Relaxed structures from a DFT study of Ge on Mo's site in free-standing monolayer 2H-MoTe2

They can include metastable forms and reference structures, such as a clean host or a free molecule. Learned potentials proposed many of the starting structures, and made any amorphous part.

A slab (GeMo35Te72, charge +1, net moment 1 μB), relaxed in r2SCAN+rVV10:
108
Lattice="21.2375 0 0 -10.6187 18.3922 0 0 0 20" pbc="T T F"
Te 17.657 2.069 8.11
Te 0.078 2.314 8.057
Te -1.793 5.17 8.149
Te 1.803 5.217 8.132
Te 7.005 14.224 8.137
Te 8.657 17.172 8.058
Te 5.245 17.362 8.149
Te 7.081 2.027 8.241
Te 10.609 2.047 8.205
Te 14.13 2.049 8.185
Te 5.317 5.112 8.216
Te 8.848 5.107 8.218
Te 12.379 5.116 8.199
Te 15.911 5.132 8.185
Te -3.554 8.198 8.195
Te -0.011 8.203 8.205
Te 3.546 8.199 8.203
Te 7.083 8.174 8.203
Te 10.621 8.179 8.218
Te 14.151 8.184 8.205
Te -5.314 11.246 8.23
Te 1.754 11.25 8.2
Te 5.292 11.224 8.203
Te 8.851 11.234 8.219
Te 12.403 11.249 8.241
Te -1.78 11.256 8.211
Te -7.048 14.315 8.222
Te -0.018 14.307 8.21
Te 3.51 14.301 8.206
Te -5.291 17.34 8.219
Te -1.774 17.372 8.23
Te 1.743 17.372 8.195
Te 3.56 2.006 8.257
Te -3.555 14.315 8.271
Te 10.661 14.307 8.262
Te -8.969 17.449 8.696
Ge 20.417 0.477 9.784
Mo 17.61 0.029 9.919
Mo 19.401 3.128 9.919
Mo 10.622 0.013 10.011
Mo 5.319 3.081 10.025
Mo 8.857 3.062 10.016
Mo 12.379 3.072 9.995
Mo 15.922 3.07 9.959
Mo 1.843 3.248 9.97
Mo -3.544 6.149 9.981
Mo 0.008 6.129 9.974
Mo 7.078 6.144 10.009
Mo 10.621 6.132 10.006
Mo 14.15 6.137 9.995
Mo 3.533 6.158 10
Mo -1.786 9.209 10
Mo 1.769 9.212 9.999
Mo 5.315 9.194 10.004
Mo 8.839 9.191 10.009
Mo 12.396 9.194 10.017
Mo 15.92 9.19 10.01
Mo -3.539 12.244 10.03
Mo 10.611 12.247 10.029
Mo -7.056 12.282 10.043
Mo -0.005 12.266 10.01
Mo 3.526 12.255 9.999
Mo 7.051 12.254 10.002
Mo 8.731 15.18 9.973
Mo -1.753 15.336 10.03
Mo 1.751 15.336 10
Mo 5.315 15.323 9.975
Mo -3.542 18.363 10.043
Mo 3.522 18.389 9.981
Mo -8.737 15.166 10.122
Mo -5.34 15.347 10.075
Mo -6.877 18.374 10.114
Te 17.695 2.047 11.748
Te 0.079 2.142 11.699
Te 8.8 17.261 11.696
Te 7.09 2.049 11.815
Te 14.164 2.049 11.771
Te 3.538 2.089 11.816
Te 10.631 2.053 11.81
Te -1.779 5.104 11.767
Te 5.311 5.135 11.805
Te 8.851 5.115 11.803
Te 12.391 5.109 11.798
Te 15.927 5.103 11.771
Te 1.776 5.193 11.828
Te -3.542 8.167 11.799
Te -0.011 8.177 11.776
Te 3.539 8.195 11.799
Te 7.077 8.176 11.812
Te 10.616 8.171 11.804
Te 14.158 8.162 11.81
Te -5.298 11.212 11.825
Te -1.762 11.233 11.816
Te 1.764 11.244 11.805
Te 5.291 11.231 11.802
Te 8.827 11.226 11.807
Te 12.391 11.229 11.817
Te -3.516 14.293 11.819
Te 0.011 14.303 11.817
Te 3.533 14.314 11.776
Te 7.009 14.26 11.827
Te 10.575 14.286 11.822
Te -8.671 17.278 11.85
Te -1.738 17.375 11.826
Te 1.776 17.378 11.799
Te 5.308 17.384 11.768
Te -7.004 14.238 11.943
Te -5.212 17.34 11.943

A slab (GeMo35Te72, charge +1, net moment 3 μB), relaxed in r2SCAN+rVV10:
108
Lattice="21.2375 0 0 -10.6187 18.3922 0 0 0 20" pbc="T T F"
Te -8.567 17.253 8.044
Te 8.57 17.251 8.047
Te -6.984 14.22 8.12
Te 6.985 14.22 8.119
Te 10.618 14.283 8.142
Te -5.182 17.352 8.148
Te 5.184 17.352 8.148
Te 10.62 2.056 8.243
Te 7.076 8.165 8.239
Te 10.619 8.169 8.241
Te 14.163 8.165 8.239
Te -5.287 11.209 8.231
Te -1.757 11.224 8.242
Te 1.758 11.224 8.242
Te 5.288 11.209 8.23
Te 8.832 11.218 8.209
Te 12.406 11.218 8.208
Te -3.505 14.285 8.233
Te 0.001 14.289 8.23
Te 3.506 14.285 8.234
Te -1.737 17.37 8.228
Te 1.739 17.37 8.228
Te 3.527 2.101 8.277
Te 7.089 2.058 8.252
Te 14.15 2.058 8.253
Te 17.711 2.101 8.277
Te -1.757 5.137 8.277
Te 1.759 5.138 8.277
Te 5.305 5.126 8.276
Te 8.848 5.116 8.254
Te 12.39 5.116 8.254
Te 15.934 5.126 8.276
Te -3.535 8.174 8.263
Te 0 8.162 8.301
Te 3.536 8.174 8.262
Te 0.001 2.053 8.53
Ge 10.62 17.981 9.587
Mo -8.735 15.198 9.903
Mo 8.734 15.196 9.905
Mo 10.62 0.008 10.038
Mo 8.859 3.069 10.046
Mo 12.38 3.069 10.046
Mo 10.62 6.136 10.046
Mo 5.32 9.189 10.046
Mo 8.841 9.2 10.027
Mo 12.397 9.2 10.027
Mo 15.919 9.189 10.046
Mo -3.529 12.244 10.03
Mo 3.53 12.244 10.03
Mo -7.06 12.271 10.002
Mo 0.001 12.258 10.043
Mo 7.06 12.272 10.002
Mo 10.619 12.26 9.971
Mo -5.316 15.329 9.985
Mo -1.749 15.33 10.028
Mo 1.75 15.33 10.028
Mo 5.317 15.329 9.986
Mo -6.884 18.383 9.961
Mo -3.508 18.371 10.025
Mo 3.51 18.371 10.025
Mo 6.886 18.384 9.962
Mo 5.325 3.071 10.06
Mo 15.914 3.071 10.061
Mo 0.001 6.116 10.111
Mo 7.086 6.146 10.055
Mo 14.152 6.145 10.055
Mo -3.526 6.154 10.078
Mo 3.528 6.155 10.077
Mo -1.783 9.21 10.065
Mo 1.784 9.211 10.065
Mo -1.84 3.201 10.161
Mo 1.84 3.202 10.161
Te -8.794 17.402 11.574
Te 8.794 17.399 11.577
Te 10.619 14.347 11.702
Te 7.101 2.029 11.835
Te 10.619 2.046 11.845
Te 14.138 2.029 11.835
Te 8.856 5.113 11.845
Te 12.383 5.113 11.846
Te 7.093 8.187 11.848
Te 10.619 8.191 11.827
Te 14.145 8.187 11.848
Te -5.317 11.247 11.822
Te 5.317 11.247 11.822
Te 8.857 11.265 11.792
Te 12.381 11.265 11.793
Te -7.064 14.303 11.811
Te -3.544 14.307 11.795
Te 0 14.304 11.836
Te 3.544 14.307 11.795
Te 7.064 14.302 11.812
Te -5.252 17.34 11.831
Te 5.254 17.34 11.831
Te -1.753 17.364 11.835
Te 1.754 17.364 11.835
Te 3.582 2.008 11.851
Te 17.657 2.008 11.853
Te 5.323 5.118 11.852
Te 15.916 5.118 11.852
Te -3.556 8.202 11.864
Te 0 8.208 11.861
Te 3.557 8.203 11.864
Te -1.771 11.256 11.851
Te 1.772 11.256 11.851
Te 0.001 2.244 11.956
Te -1.797 5.201 11.954
Te 1.799 5.203 11.954

A slab (GeMo35Te72, charge +1, net moment 1 μB), relaxed in HSE06:
108
Lattice="21.0747 0 0 -10.5374 18.2512 0 0 0 20" pbc="T T F"
Te 17.519 2.054 8.122
Te 0.071 2.289 8.083
Te 1.789 5.175 8.127
Te 6.952 14.115 8.131
Te 8.593 17.047 8.085
Te 7.031 2.009 8.237
Te 10.53 2.03 8.201
Te 14.023 2.031 8.187
Te -1.78 5.131 8.15
Te 5.276 5.075 8.212
Te 8.781 5.066 8.215
Te 12.285 5.076 8.199
Te 15.791 5.093 8.188
Te -3.524 8.135 8.195
Te -0.008 8.135 8.208
Te 3.521 8.134 8.201
Te 7.029 8.11 8.201
Te 10.541 8.115 8.215
Te 14.044 8.118 8.201
Te 5.254 11.136 8.201
Te 8.781 11.144 8.214
Te -5.266 11.154 8.221
Te -1.76 11.165 8.206
Te 1.746 11.16 8.199
Te 12.312 11.159 8.237
Te -6.983 14.193 8.204
Te -0.011 14.194 8.206
Te 3.49 14.192 8.208
Te -5.237 17.202 8.203
Te -1.751 17.235 8.221
Te 1.732 17.237 8.195
Te 5.206 17.229 8.15
Te 3.536 1.993 8.254
Te -3.52 14.201 8.264
Te 10.578 14.191 8.258
Te -8.872 17.298 8.66
Ge 20.234 0.488 9.816
Mo 17.457 0.03 9.925
Mo 19.24 3.122 9.925
Mo 10.542 0.011 10
Mo 8.792 3.035 10.005
Mo 12.284 3.046 9.987
Mo 15.796 3.049 9.958
Mo 5.284 3.062 10.012
Mo 1.833 3.234 9.965
Mo -3.515 6.105 9.976
Mo 0.009 6.076 9.97
Mo 3.505 6.11 9.991
Mo 7.024 6.095 9.998
Mo 10.539 6.084 9.997
Mo 14.042 6.091 9.987
Mo -1.77 9.138 9.992
Mo 1.759 9.139 9.99
Mo 5.276 9.122 9.995
Mo 8.772 9.121 9.999
Mo 12.305 9.121 10.006
Mo 15.798 9.118 10
Mo -3.508 12.145 10.016
Mo 10.529 12.143 10.015
Mo -6.991 12.185 10.028
Mo -0.002 12.17 10
Mo 3.503 12.159 9.991
Mo 6.997 12.159 9.993
Mo 8.655 15.052 9.968
Mo -1.732 15.217 10.016
Mo 1.74 15.216 9.992
Mo 5.281 15.207 9.971
Mo -3.506 18.213 10.028
Mo 3.494 18.244 9.975
Mo -8.657 15.038 10.094
Mo -5.296 15.227 10.054
Mo -6.809 18.228 10.089
Te 17.55 2.037 11.744
Te 0.07 2.147 11.697
Te 8.711 17.121 11.697
Te 7.039 2.027 11.793
Te 10.549 2.035 11.794
Te 14.051 2.032 11.759
Te 3.517 2.066 11.791
Te -1.768 5.076 11.764
Te 5.271 5.094 11.789
Te 8.783 5.073 11.785
Te 12.295 5.07 11.781
Te 15.804 5.068 11.759
Te 1.766 5.153 11.822
Te -3.514 8.109 11.783
Te -0.008 8.113 11.76
Te 3.515 8.13 11.784
Te 7.025 8.111 11.794
Te 10.536 8.108 11.786
Te 14.05 8.1 11.794
Te -5.252 11.125 11.807
Te -1.745 11.147 11.799
Te 5.253 11.142 11.786
Te 8.76 11.138 11.79
Te 12.302 11.142 11.795
Te 1.754 11.156 11.788
Te 6.957 14.145 11.821
Te -3.488 14.182 11.794
Te 0.013 14.19 11.799
Te 3.509 14.203 11.76
Te 10.504 14.172 11.795
Te -8.62 17.153 11.793
Te -1.72 17.238 11.808
Te 1.76 17.241 11.784
Te 5.259 17.247 11.764
Te -6.946 14.13 11.917
Te -5.168 17.203 11.917

A slab (GeMo35Te72, charge +1, net moment 3 μB), relaxed in HSE06:
108
Lattice="21.0747 0 0 -10.5374 18.2512 0 0 0 20" pbc="T T F"
Te -6.932 14.106 8.12
Te 6.931 14.106 8.12
Te 10.537 14.163 8.15
Te -8.509 17.107 8.06
Te 8.509 17.107 8.06
Te -5.145 17.216 8.141
Te 5.145 17.216 8.141
Te 10.538 2.037 8.244
Te 7.021 8.1 8.241
Te 10.538 8.102 8.245
Te 14.054 8.1 8.241
Te -5.246 11.12 8.232
Te -1.744 11.139 8.245
Te 1.744 11.139 8.245
Te 5.246 11.12 8.232
Te 8.761 11.127 8.214
Te 12.314 11.127 8.214
Te -3.483 14.176 8.24
Te 0 14.18 8.233
Te 3.483 14.176 8.241
Te -1.725 17.236 8.232
Te 1.725 17.235 8.232
Te 7.035 2.037 8.255
Te 14.04 2.037 8.255
Te 3.498 2.085 8.279
Te 17.577 2.085 8.28
Te -1.747 5.105 8.274
Te 1.747 5.105 8.273
Te 5.264 5.086 8.276
Te 8.78 5.073 8.257
Te 12.295 5.073 8.258
Te 15.811 5.086 8.277
Te -3.508 8.114 8.263
Te 0 8.102 8.302
Te 3.508 8.114 8.263
Te 0 2.072 8.499
Ge 10.537 17.899 9.588
Mo -8.663 15.062 9.905
Mo 8.663 15.061 9.905
Mo 10.537 0.008 10.034
Mo 8.791 3.04 10.041
Mo 12.284 3.04 10.042
Mo 10.538 6.084 10.042
Mo 5.279 9.118 10.042
Mo 8.771 9.124 10.024
Mo 12.304 9.124 10.024
Mo 15.796 9.118 10.042
Mo -3.505 12.148 10.026
Mo 3.505 12.148 10.026
Mo -7 12.174 10
Mo 0 12.166 10.039
Mo 7 12.174 10
Mo 10.538 12.154 9.97
Mo -5.284 15.215 9.982
Mo -1.736 15.212 10.024
Mo 1.736 15.212 10.024
Mo 5.284 15.215 9.982
Mo -6.819 18.237 9.954
Mo -3.488 18.224 10.021
Mo 3.488 18.224 10.021
Mo 6.819 18.237 9.954
Mo 5.287 3.048 10.054
Mo 15.788 3.047 10.054
Mo -3.499 6.11 10.07
Mo 0 6.071 10.103
Mo 3.499 6.11 10.07
Mo 7.03 6.096 10.05
Mo 14.045 6.096 10.05
Mo -1.769 9.14 10.06
Mo 1.769 9.14 10.06
Mo -1.825 3.187 10.151
Mo 1.825 3.187 10.151
Te -8.734 17.259 11.552
Te 8.734 17.258 11.552
Te 10.537 14.223 11.696
Te 3.55 1.994 11.835
Te 7.045 2.009 11.823
Te 10.537 2.028 11.836
Te 14.031 2.009 11.823
Te 17.525 1.994 11.835
Te 5.28 5.078 11.839
Te 8.786 5.07 11.833
Te 12.289 5.07 11.833
Te 15.795 5.078 11.839
Te 0 8.144 11.848
Te 7.037 8.121 11.837
Te 10.537 8.124 11.816
Te 14.038 8.121 11.837
Te -5.274 11.157 11.814
Te -1.758 11.17 11.839
Te 1.758 11.17 11.839
Te 5.274 11.157 11.814
Te 8.785 11.172 11.782
Te 12.29 11.172 11.783
Te -7.008 14.188 11.808
Te -3.521 14.198 11.781
Te 0 14.195 11.826
Te 3.521 14.198 11.781
Te 7.008 14.188 11.808
Te -5.218 17.207 11.828
Te -1.742 17.23 11.823
Te 1.742 17.23 11.823
Te 5.218 17.207 11.828
Te 0 2.223 11.94
Te -1.784 5.163 11.939
Te 1.785 5.163 11.939
Te -3.529 8.14 11.852
Te 3.529 8.14 11.852

A slab (GeMo35Te72, charge +1, net moment 1 μB), relaxed in HSE06:
108
Lattice="21.0747 0 0 -10.5374 18.2512 0 0 0 20" pbc="T T F"
Te 17.516 2.054 8.12
Te 0.071 2.289 8.085
Te -1.781 5.131 8.149
Te 1.789 5.176 8.129
Te 6.949 14.116 8.128
Te 8.592 17.047 8.086
Te 5.203 17.229 8.149
Te 7.028 2.011 8.236
Te 10.527 2.031 8.2
Te 14.02 2.032 8.186
Te 5.275 5.077 8.212
Te 8.778 5.067 8.214
Te 12.282 5.076 8.199
Te 15.788 5.093 8.186
Te -3.526 8.135 8.194
Te -0.01 8.135 8.206
Te 3.519 8.136 8.2
Te 7.028 8.11 8.201
Te 10.539 8.115 8.214
Te 14.042 8.118 8.2
Te 5.251 11.137 8.2
Te 8.779 11.145 8.212
Te -5.267 11.153 8.221
Te -1.762 11.166 8.206
Te 1.743 11.162 8.198
Te 12.312 11.158 8.236
Te -6.982 14.188 8.203
Te -0.014 14.195 8.205
Te 3.487 14.193 8.206
Te -5.245 17.203 8.203
Te -1.757 17.237 8.221
Te 1.729 17.238 8.195
Te 3.535 1.997 8.256
Te -3.523 14.201 8.263
Te 10.577 14.191 8.253
Te -8.876 17.287 8.653
Ge 20.228 0.492 9.814
Mo 17.452 0.031 9.924
Mo 19.237 3.12 9.924
Mo 10.538 0.013 10
Mo 8.79 3.036 10.005
Mo 12.281 3.046 9.986
Mo 15.794 3.048 9.956
Mo 5.283 3.065 10.014
Mo 1.828 3.235 9.967
Mo -3.517 6.105 9.974
Mo 0.007 6.078 9.97
Mo 3.505 6.113 9.991
Mo 7.023 6.096 9.998
Mo 10.536 6.084 9.996
Mo 14.04 6.092 9.986
Mo -1.772 9.138 9.991
Mo 1.757 9.14 9.99
Mo 5.274 9.124 9.994
Mo 8.77 9.122 9.998
Mo 12.303 9.121 10.005
Mo 15.796 9.118 10
Mo -3.509 12.146 10.015
Mo 10.528 12.144 10.012
Mo -6.992 12.182 10.027
Mo -0.004 12.17 9.999
Mo 3.5 12.161 9.99
Mo 6.996 12.162 9.991
Mo 8.654 15.047 9.966
Mo -1.736 15.218 10.015
Mo 1.737 15.217 9.991
Mo 5.278 15.207 9.969
Mo -3.513 18.215 10.027
Mo 3.492 18.245 9.974
Mo -8.658 15.036 10.088
Mo -5.299 15.226 10.053
Mo -6.816 18.232 10.091
Te 17.548 2.036 11.744
Te 0.064 2.151 11.697
Te 8.712 17.121 11.696
Te 7.036 2.029 11.794
Te 10.546 2.036 11.794
Te 14.049 2.032 11.758
Te 3.514 2.069 11.792
Te -1.771 5.076 11.762
Te 5.27 5.098 11.79
Te 8.782 5.074 11.786
Te 12.293 5.07 11.78
Te 15.802 5.068 11.758
Te 1.765 5.157 11.821
Te -3.516 8.108 11.782
Te -0.01 8.114 11.759
Te 3.513 8.133 11.784
Te 7.023 8.113 11.794
Te 10.534 8.109 11.786
Te 14.048 8.1 11.794
Te -5.253 11.124 11.807
Te -1.747 11.147 11.798
Te 5.251 11.144 11.784
Te 8.759 11.14 11.788
Te 12.3 11.142 11.793
Te 1.752 11.157 11.788
Te 6.956 14.147 11.821
Te -3.49 14.183 11.794
Te 0.01 14.191 11.798
Te 3.506 14.204 11.76
Te 10.505 14.172 11.791
Te -8.631 17.143 11.789
Te -1.725 17.239 11.806
Te 1.757 17.242 11.782
Te 5.256 17.246 11.763
Te -6.948 14.128 11.914
Te -5.175 17.203 11.915

A slab (GeMo35Te72, net moment 2 μB), relaxed in HSE06:
108
Lattice="21.0747 0 0 -10.5374 18.2512 0 0 0 20" pbc="T T F"
Te 3.518 2.031 8.23
Te 7.035 2.021 8.221
Te 10.537 2.03 8.209
Te 14.04 2.021 8.22
Te 17.559 2.03 8.231
Te 5.268 5.083 8.221
Te 8.782 5.07 8.214
Te 12.293 5.07 8.215
Te 15.807 5.081 8.22
Te -1.772 5.151 8.165
Te 1.773 5.152 8.167
Te -3.518 8.134 8.205
Te 0 8.129 8.228
Te 3.517 8.136 8.203
Te 7.027 8.11 8.209
Te 10.537 8.111 8.215
Te 14.047 8.11 8.208
Te -5.252 11.138 8.204
Te 5.25 11.137 8.204
Te 8.77 11.148 8.221
Te 12.304 11.148 8.221
Te -1.75 11.157 8.204
Te 1.749 11.158 8.204
Te -6.963 14.141 8.165
Te 6.961 14.139 8.167
Te -3.498 14.187 8.228
Te 0 14.188 8.204
Te 3.497 14.186 8.228
Te 10.537 14.189 8.231
Te -5.19 17.211 8.166
Te -1.734 17.23 8.203
Te 1.734 17.23 8.205
Te 5.189 17.21 8.165
Te 0.001 2.186 8.267
Te -8.645 17.16 8.266
Te 8.642 17.156 8.264
Ge 0 -0.002 9.996
Mo 10.537 0.003 10
Mo 5.279 3.048 10
Mo 8.79 3.041 10
Mo 12.286 3.039 10.001
Mo 15.795 3.047 10
Mo -1.822 3.214 10
Mo 1.824 3.212 10
Mo -3.5 6.125 10
Mo -0.001 6.082 10
Mo 3.502 6.129 10
Mo 7.028 6.092 10.001
Mo 10.537 6.083 10.001
Mo 14.048 6.092 10.001
Mo -1.768 9.145 10
Mo 1.769 9.145 10
Mo 5.27 9.124 10.001
Mo 8.776 9.119 10.001
Mo 12.3 9.119 10.001
Mo 15.803 9.124 10
Mo -3.502 12.147 10
Mo 3.502 12.147 10.001
Mo -6.983 12.157 10
Mo -0.001 12.167 10
Mo 6.981 12.154 10.001
Mo 10.537 12.155 10.001
Mo -8.667 15.067 10
Mo 8.666 15.066 10
Mo -5.272 15.21 10
Mo -1.734 15.211 10
Mo 1.733 15.21 10.001
Mo 5.269 15.21 10
Mo -6.844 18.225 10
Mo -3.48 18.219 10
Mo 3.482 18.221 10
Mo 6.842 18.221 10
Te 0.001 2.186 11.734
Te -8.647 17.161 11.732
Te 8.644 17.158 11.733
Te 3.517 2.031 11.77
Te 7.035 2.021 11.779
Te 10.537 2.03 11.792
Te 14.04 2.02 11.781
Te 17.559 2.029 11.769
Te 5.267 5.082 11.78
Te 8.782 5.07 11.787
Te 12.293 5.07 11.786
Te 15.808 5.081 11.78
Te -1.772 5.151 11.835
Te 1.773 5.152 11.833
Te -3.517 8.134 11.796
Te 0 8.128 11.772
Te 3.517 8.135 11.797
Te 7.027 8.11 11.792
Te 10.537 8.111 11.787
Te 14.048 8.11 11.793
Te -5.252 11.138 11.796
Te 5.25 11.137 11.797
Te 8.77 11.148 11.781
Te 12.304 11.148 11.78
Te -1.75 11.157 11.797
Te 1.749 11.157 11.796
Te -6.964 14.142 11.835
Te 6.962 14.14 11.833
Te -3.499 14.187 11.772
Te -0.001 14.188 11.797
Te 3.497 14.187 11.773
Te 10.537 14.19 11.77
Te -5.19 17.211 11.834
Te -1.734 17.23 11.797
Te 1.734 17.23 11.796
Te 5.189 17.21 11.835

A slab (GeMo35Te72), relaxed in HSE06:
108
Lattice="21.0747 0 0 -10.5374 18.2512 0 0 0 20" pbc="T T F"
Te 0.101 2.289 7.989
Te 8.49 16.98 7.998
Te 17.518 2.05 8.1
Te 14.014 2.025 8.22
Te -1.765 5.112 8.176
Te 15.794 5.096 8.23
Te 1.813 5.157 8.193
Te 3.523 8.14 8.246
Te 6.916 14.081 8.169
Te 3.456 14.168 8.248
Te 1.707 17.225 8.242
Te 5.156 17.199 8.181
Te 3.59 2.01 8.251
Te 7.048 2.011 8.296
Te 10.529 2.025 8.27
Te 5.298 5.092 8.271
Te 8.796 5.075 8.271
Te 12.288 5.081 8.255
Te -3.519 8.127 8.252
Te -0.003 8.131 8.255
Te 7.042 8.124 8.271
Te 10.549 8.132 8.294
Te 14.045 8.131 8.27
Te 5.248 11.128 8.273
Te -5.278 11.169 8.315
Te -1.771 11.161 8.274
Te 1.734 11.151 8.259
Te 8.805 11.171 8.297
Te 12.301 11.187 8.313
Te -7.018 14.237 8.316
Te -3.529 14.202 8.329
Te -0.03 14.186 8.278
Te -5.257 17.213 8.325
Te -1.766 17.227 8.283
Te 10.593 14.268 8.412
Te -8.898 17.354 8.668
Ge 20.366 0.343 9.587
Mo 17.461 0.025 9.887
Mo 19.283 3.038 9.888
Mo 12.3 3.048 10.036
Mo 15.812 3.028 9.97
Mo 1.86 3.135 9.968
Mo -3.498 6.078 10.014
Mo 0.011 6.064 9.996
Mo 3.524 6.134 10.037
Mo 14.046 6.089 10.04
Mo -1.765 9.125 10.049
Mo 1.765 9.129 10.046
Mo 3.485 12.154 10.05
Mo 8.57 15.077 10.02
Mo 1.735 15.211 10.046
Mo 5.249 15.166 10.006
Mo 3.471 18.242 10.011
Mo 3.639 0.072 10.133
Mo 5.292 3.064 10.056
Mo 8.798 3.053 10.066
Mo 7.052 6.104 10.058
Mo 10.549 6.085 10.061
Mo 5.268 9.113 10.058
Mo 8.776 9.142 10.073
Mo 12.313 9.142 10.081
Mo 15.808 9.105 10.066
Mo -7.021 12.194 10.113
Mo -3.499 12.157 10.091
Mo -0.008 12.154 10.064
Mo 6.996 12.163 10.058
Mo 10.543 12.163 10.115
Mo -5.281 15.19 10.142
Mo -1.749 15.215 10.087
Mo -3.484 18.229 10.096
Mo -0.003 18.244 10.061
Mo -8.614 15.179 10.247
Te 0.133 1.92 11.61
Te 8.708 17.141 11.648
Te 17.595 2.002 11.721
Te 10.558 2.034 11.839
Te 14.076 2.026 11.792
Te -1.732 4.983 11.757
Te 15.824 5.038 11.787
Te 1.769 5.093 11.805
Te 5.28 5.103 11.83
Te 12.309 5.064 11.837
Te -3.498 8.073 11.834
Te -0.002 8.078 11.806
Te 10.543 8.114 11.85
Te 1.747 11.14 11.849
Te 5.242 11.137 11.84
Te 3.491 14.195 11.819
Te 1.761 17.238 11.837
Te 5.274 17.244 11.756
Te 7.042 2.044 11.853
Te 3.537 2.106 11.854
Te 8.795 5.079 11.853
Te 3.508 8.12 11.85
Te 7.028 8.116 11.856
Te 14.061 8.092 11.855
Te -5.252 11.121 11.867
Te -1.745 11.128 11.864
Te 8.758 11.159 11.867
Te 12.301 11.153 11.89
Te 6.915 14.14 11.881
Te -3.479 14.181 11.887
Te 0.009 14.184 11.854
Te 10.477 14.243 11.857
Te -5.219 17.239 11.934
Te -1.729 17.238 11.88
Te -6.93 14.124 12.011
Te -8.61 17.2 12

A slab (GeMo35Te72, net moment 4 μB), relaxed in HSE06:
108
Lattice="21.0747 0 0 -10.5374 18.2512 0 0 0 20" pbc="T T F"
Te 17.525 2.049 8.124
Te 0.072 2.287 8.08
Te -1.78 5.139 8.134
Te 1.78 5.204 8.086
Te 6.92 14.108 8.087
Te 8.593 17.046 8.08
Te 5.197 17.223 8.135
Te 7.02 2.005 8.221
Te 10.524 2.031 8.191
Te 14.021 2.032 8.177
Te 5.264 5.069 8.203
Te 8.77 5.066 8.208
Te 12.279 5.078 8.187
Te 15.788 5.093 8.177
Te -3.525 8.134 8.179
Te -0.012 8.145 8.193
Te 3.519 8.137 8.189
Te 7.025 8.112 8.186
Te 10.535 8.123 8.208
Te 14.04 8.121 8.191
Te -5.262 11.149 8.218
Te 5.25 11.135 8.189
Te -1.756 11.164 8.192
Te 1.745 11.16 8.181
Te 8.779 11.158 8.203
Te 12.311 11.169 8.221
Te -6.949 14.178 8.187
Te -3.496 14.186 8.239
Te -0.009 14.19 8.192
Te 3.477 14.19 8.193
Te -5.215 17.18 8.187
Te -1.749 17.233 8.218
Te 1.731 17.237 8.18
Te 3.508 1.971 8.288
Te 10.584 14.228 8.289
Te -8.875 17.292 8.667
Ge 20.217 0.495 9.819
Mo 17.446 0.005 9.914
Mo 15.792 3.05 9.944
Mo 19.255 3.14 9.914
Mo 10.55 0.012 9.988
Mo 8.782 3.029 9.993
Mo 12.279 3.049 9.974
Mo 5.294 3.062 10.002
Mo 1.797 3.309 9.95
Mo -3.514 6.107 9.961
Mo 0.005 6.093 9.955
Mo 3.49 6.114 9.976
Mo 7.012 6.101 9.985
Mo 10.534 6.086 9.984
Mo 14.037 6.093 9.974
Mo -1.774 9.141 9.977
Mo 1.756 9.145 9.975
Mo 5.274 9.122 9.981
Mo 8.759 9.128 9.985
Mo 12.305 9.132 9.993
Mo 15.802 9.109 9.988
Mo -3.492 12.146 10.004
Mo 10.533 12.135 10.002
Mo -6.99 12.175 10.019
Mo 0.004 12.165 9.986
Mo 3.495 12.158 9.975
Mo 6.987 12.172 9.976
Mo 8.568 15.041 9.95
Mo -5.239 15.193 10.048
Mo -1.727 15.203 10.004
Mo 1.734 15.217 9.977
Mo 5.262 15.2 9.955
Mo -3.502 18.217 10.019
Mo 3.491 18.241 9.961
Mo -8.577 15.055 10.086
Mo -6.79 18.152 10.086
Te 3.486 2.05 11.738
Te 14.049 2.032 11.742
Te 17.555 2.032 11.718
Te 0.072 2.155 11.684
Te 15.803 5.069 11.742
Te -0.011 8.122 11.745
Te 3.497 14.2 11.745
Te 10.505 14.208 11.738
Te 8.708 17.112 11.684
Te 7.029 2.026 11.788
Te 10.544 2.036 11.779
Te -1.768 5.087 11.752
Te 5.258 5.091 11.773
Te 8.773 5.074 11.767
Te 12.289 5.072 11.767
Te 1.756 5.182 11.832
Te -3.513 8.106 11.771
Te 3.512 8.134 11.766
Te 7.019 8.115 11.782
Te 10.53 8.117 11.767
Te 14.046 8.102 11.779
Te -5.246 11.118 11.789
Te -1.738 11.143 11.786
Te 5.249 11.143 11.766
Te 1.754 11.155 11.776
Te 8.757 11.152 11.773
Te 12.298 11.151 11.788
Te 6.927 14.14 11.832
Te -3.459 14.164 11.799
Te 0.018 14.185 11.786
Te -8.6 17.133 11.809
Te -1.714 17.235 11.789
Te 1.76 17.241 11.771
Te 5.248 17.239 11.752
Te -6.908 14.112 11.92
Te -5.138 17.178 11.92
